Relaxed structures: BaScCuTe3

In BaScCuTe3, every Ba atom was replaced by Ca or Sr. Each began in the structure of BaScCuTe3, and the atoms and the lattice relaxed within its symmetry.

BaScCuTe3 (Cmcm), relaxed in LDA (GPAW):
{"group": "Cmcm", "cell": {"a": 4.225, "b": 14.357, "c": 10.742}, "sites": [["Ba", "4c", 0, 0.2481, 0.75], ["Cu", "4c", 0, 0.4652, 0.25], ["Sc", "4a", 0, 0, 0], ["Te", "4c", 0, 0.0672, 0.25], ["Te", "8f", 0, 0.3662, 0.0511]]}

CaScCuTe3 (Cmcm), relaxed in PBEsol (VASP):
{"group": "Cmcm", "cell": {"a": 4.112, "b": 13.835, "c": 10.737}, "sites": [["Ca", "4c", 0, 0.2369, 0.75], ["Cu", "4c", 0, 0.4713, 0.25], ["Sc", "4a", 0, 0, 0], ["Te", "4c", 0, 0.0857, 0.25], ["Te", "8f", 0, 0.358, 0.0585]]}

CaScCuTe3 (Cmcm), relaxed in LDA (GPAW):
{"group": "Cmcm", "cell": {"a": 4.056, "b": 13.654, "c": 10.596}, "sites": [["Ca", "4c", 0, 0.2377, 0.75], ["Cu", "4c", 0, 0.4712, 0.25], ["Sc", "4a", 0, 0, 0], ["Te", "4c", 0, 0.0855, 0.25], ["Te", "8f", 0, 0.3576, 0.0588]]}

SrScCuTe3 (Cmcm), relaxed in LDA (GPAW):
{"group": "Cmcm", "cell": {"a": 4.145, "b": 13.954, "c": 10.667}, "sites": [["Cu", "4c", 0, 0.4679, 0.25], ["Sc", "4a", 0, 0, 0], ["Sr", "4c", 0, 0.2435, 0.75], ["Te", "4c", 0, 0.0761, 0.25], ["Te", "8f", 0, 0.3613, 0.0544]]}

SrScCuTe3 (Cmcm), held on the lattice of BaScCuTe3, relaxed in r2SCAN (VASP):
{"group": "Cmcm", "cell": {"a": 4.344, "b": 14.802, "c": 11.058}, "sites": [["Cu", "4c", 0, 0.4724, 0.25], ["Sc", "4a", 0, 0, 0], ["Sr", "4c", 0, 0.2444, 0.75], ["Te", "4c", 0, 0.076, 0.25], ["Te", "8f", 0, 0.3679, 0.0589]]}

SrScCuTe3 (Cmcm), held on the lattice of BaScCuTe3, relaxed in PBEsol (VASP):
{"group": "Cmcm", "cell": {"a": 4.277, "b": 14.499, "c": 10.867}, "sites": [["Cu", "4c", 0, 0.4716, 0.25], ["Sc", "4a", 0, 0, 0], ["Sr", "4c", 0, 0.2427, 0.75], ["Te", "4c", 0, 0.0767, 0.25], ["Te", "8f", 0, 0.3654, 0.0565]]}

SrScCuTe3 (Cmcm), held on the lattice of BaScCuTe3, relaxed in LDA (GPAW):
{"group": "Cmcm", "cell": {"a": 4.225, "b": 14.358, "c": 10.743}, "sites": [["Cu", "4c", 0, 0.4715, 0.25], ["Sc", "4a", 0, 0, 0], ["Sr", "4c", 0, 0.2438, 0.75], ["Te", "4c", 0, 0.0762, 0.25], ["Te", "8f", 0, 0.3653, 0.057]]}
